Relaxed surfaces of GeSn (C2/m)

Miller indices refer to the conventional cell with roughly a = 14.4 Å, b = 4.3 Å, c = 7.5 Å, beta = 99.8°. A slab's termination, or an adsorbate's site, needn't be the most stable one. Unless it was free, the lattice is the bulk crystal's, which may come from another functional.

A (001) slab (8 Ge and 8 Sn atoms), relaxed in r2SCAN:
16
Lattice="4.334 0 0 -2.167 7.1555 0 0 0 28.4558" pbc="T T F"
Sn 2.167 1.2 7.509
Ge 0 2.548 8.455
Sn 0 5.398 8.878
Ge 2.167 5.911 10.361
Ge 0 1.261 10.644
Sn 2.167 2.02 12.006
Ge 2.167 4.632 12.46
Sn 0 5.146 13.913
Sn 2.167 0.743 14.543
Ge 0 1.257 15.995
Sn 0 3.869 16.45
Ge 2.167 4.628 17.812
Ge 2.167 7.133 18.095
Sn 2.167 0.491 19.577
Ge 2.167 3.342 20.001
Sn 0 4.689 20.946

A (100) slab (8 Ge and 8 Sn atoms), relaxed in r2SCAN with the first 8 atoms held:
16
Lattice="4.334 0 0 0 7.5214 0 0 0 25.8177" pbc="T T F"
Ge 2.167 6.353 10.625
Sn 0 2.465 10.788
Ge 2.167 1.127 11.537
Sn 0 5.175 11.624
Sn 2.167 1.142 14.193
Ge 0 5.19 14.281
Sn 2.167 3.851 15.03
Ge 0 7.485 15.193
Ge 2.167 4.68 6.798
Sn 0 0.773 7.911
Sn 0 3.558 7.89
Ge 2.167 6.76 8.211
Ge 0 7.078 17.607
Sn 2.167 2.759 17.928
Sn 2.167 5.543 17.907
Ge 0 1.637 19.02

A (201) slab (12 Ge and 12 Sn atoms), relaxed in r2SCAN:
24
Lattice="4.334 0 0 -2.167 11.2203 0 0 0 28.6592" pbc="T T F"
Sn 2.167 9.375 8.141
Sn 2.167 6.481 8.178
Ge 0 5.069 8.864
Ge 0 2.589 9.042
Ge 0 8.976 9.806
Sn 2.167 2.196 10.571
Ge 0 6.719 10.813
Sn 0 10.812 11.747
Sn 2.167 6.331 12.303
Sn 2.167 3.614 13.045
Ge 2.167 10.487 13.322
Ge 2.167 8.187 14.199
Ge 0 3.033 14.46
Ge 0 0.734 15.337
Sn 0 7.607 15.614
Sn 0 4.889 16.356
Sn 2.167 0.408 16.912
Ge 2.167 4.501 17.846
Sn 0 9.024 18.088
Ge 2.167 2.244 18.853
Ge 2.167 8.631 19.617
Ge 2.167 6.151 19.795
Sn 0 1.845 20.518
Sn 0 4.74 20.481

A (31-1) slab (16 Ge and 16 Sn atoms), relaxed in r2SCAN:
32
Lattice="8.6807 0 0 4.2896 8.6639 0 0 0 25.1678" pbc="T T F"
Ge 4.999 1.084 6.934
Sn 3.527 5.413 6.947
Sn 7.518 1.028 7.854
Ge 9.659 5.369 7.9
Sn 4.424 3.169 8.6
Ge 8.632 3.303 8.742
Sn 8.776 7.752 8.7
Ge 4.058 7.369 8.78
Ge 6.583 3.364 10.182
Sn 6.321 7.653 10.178
Sn 2.132 3.153 10.325
Ge 10.862 7.475 10.416
Sn 6.546 1.142 11.727
Ge 10.849 5.413 11.793
Ge 1.933 1.035 11.896
Sn 6.624 5.398 11.867
Sn 4.182 1.085 13.301
Ge 8.874 5.448 13.272
Ge 8.638 1.07 13.375
Sn 4.261 5.341 13.441
Sn 8.674 3.33 14.842
Ge 4.234 7.672 14.752
Ge 4.223 3.119 14.986
Sn 8.775 7.495 14.99
Ge 2.175 3.181 16.426
Ge 11.038 7.778 16.388
Sn 6.32 7.395 16.468
Sn 6.382 3.314 16.568
Ge 1.147 1.114 17.268
Sn 3.289 5.455 17.314
Sn 7.28 1.07 18.22
Ge 5.807 5.399 18.233

A (310) slab (16 Ge and 16 Sn atoms), relaxed in r2SCAN:
32
Lattice="7.5214 0 0 1.2047 9.5923 0 0 0 26.7607" pbc="T T F"
Sn 4.989 7.751 7.645
Ge 2.676 0.687 8.023
Sn 6.699 3.432 8.314
Ge 0.362 1.023 8.52
Sn 2.739 6.675 9.021
Sn 4.053 2.59 9.18
Ge 8.452 8.521 9.513
Ge 6.164 7.924 10.112
Ge 2.414 4.389 10.31
Ge 7.576 3.809 10.847
Sn 3.826 0.47 11.152
Sn 2.305 9.412 11.709
Sn 6.417 5.989 11.88
Sn 3.707 5.425 12.408
Ge 7.461 2.051 12.605
Ge 5.17 1.389 13.256
Ge 2.351 7.423 13.505
Ge 7.581 6.761 14.155
Sn 3.815 3.387 14.352
Sn 1.104 2.823 14.88
Sn 6.421 8.992 15.051
Sn 3.695 8.341 15.608
Ge 7.467 5.002 15.913
Ge 5.108 4.423 16.451
Ge 1.357 0.888 16.649
Ge 6.591 0.291 17.247
Sn 3.469 6.222 17.58
Sn 4.782 2.137 17.74
Ge 7.16 7.788 18.241
Sn 0.822 5.38 18.446
Ge 4.846 8.125 18.737
Sn 2.532 1.061 19.116

A (11-1) slab (12 Ge and 12 Sn atoms), relaxed in r2SCAN with the first 8 atoms held:
24
Lattice="7.4764 0 0 -2.4682 8.3224 0 0 0 24.0757" pbc="T T F"
Ge 5.042 1.568 10.835
Sn 3.675 5.575 10.869
Ge -0.078 2.201 11.314
Sn -1.179 6.517 11.28
Ge 1.152 0.491 12.604
Sn 0.047 4.431 12.76
Sn 3.661 1.222 13.084
Ge 2.556 5.162 13.241
Sn 4.892 2.846 6.843
Ge 6.068 0.259 7.027
Sn -0.584 4.472 8.008
Ge 0.687 0.367 8.192
Ge -0.125 6.974 8.857
Sn 1.429 2.736 9.089
Sn 2.5 7.675 9.305
Ge 4.062 3.35 9.446
Ge 3.623 3.43 14.612
Sn 2.328 7.41 14.645
Sn 0.023 0.101 14.996
Ge 5.994 4.12 15.008
Ge 0.299 2.646 15.735
Sn -0.611 6.446 16.015
Sn 2.31 3.79 16.983
Ge 1.718 6.539 17.168

A (10-1) slab (12 Ge and 12 Sn atoms), relaxed in r2SCAN with the first 8 atoms held:
24
Lattice="4.334 0 0 0 15.0043 0 0 0 22.5702" pbc="T T F"
Ge 2.167 4.99 10.676
Ge 0 1.156 10.827
Sn 0 8.854 10.892
Sn 2.167 12.507 10.976
Sn 2.167 2.497 11.595
Sn 0 6.15 11.679
Ge 0 13.848 11.743
Ge 2.167 10.014 11.895
Ge 0 11.141 6.75
Sn 0 3.733 6.973
Ge 2.167 7.23 7.883
Sn 2.167 14.846 7.942
Sn 0 8.754 8.005
Sn 2.167 12.018 8.086
Ge 2.167 4.813 8.2
Ge 0 1.333 8.313
Ge 0 13.672 14.257
Ge 2.167 10.191 14.371
Sn 2.167 2.987 14.484
Sn 2.167 0.159 14.628
Sn 0 6.25 14.565
Ge 2.167 7.774 14.687
Sn 0 11.271 15.597
Ge 0 3.864 15.82
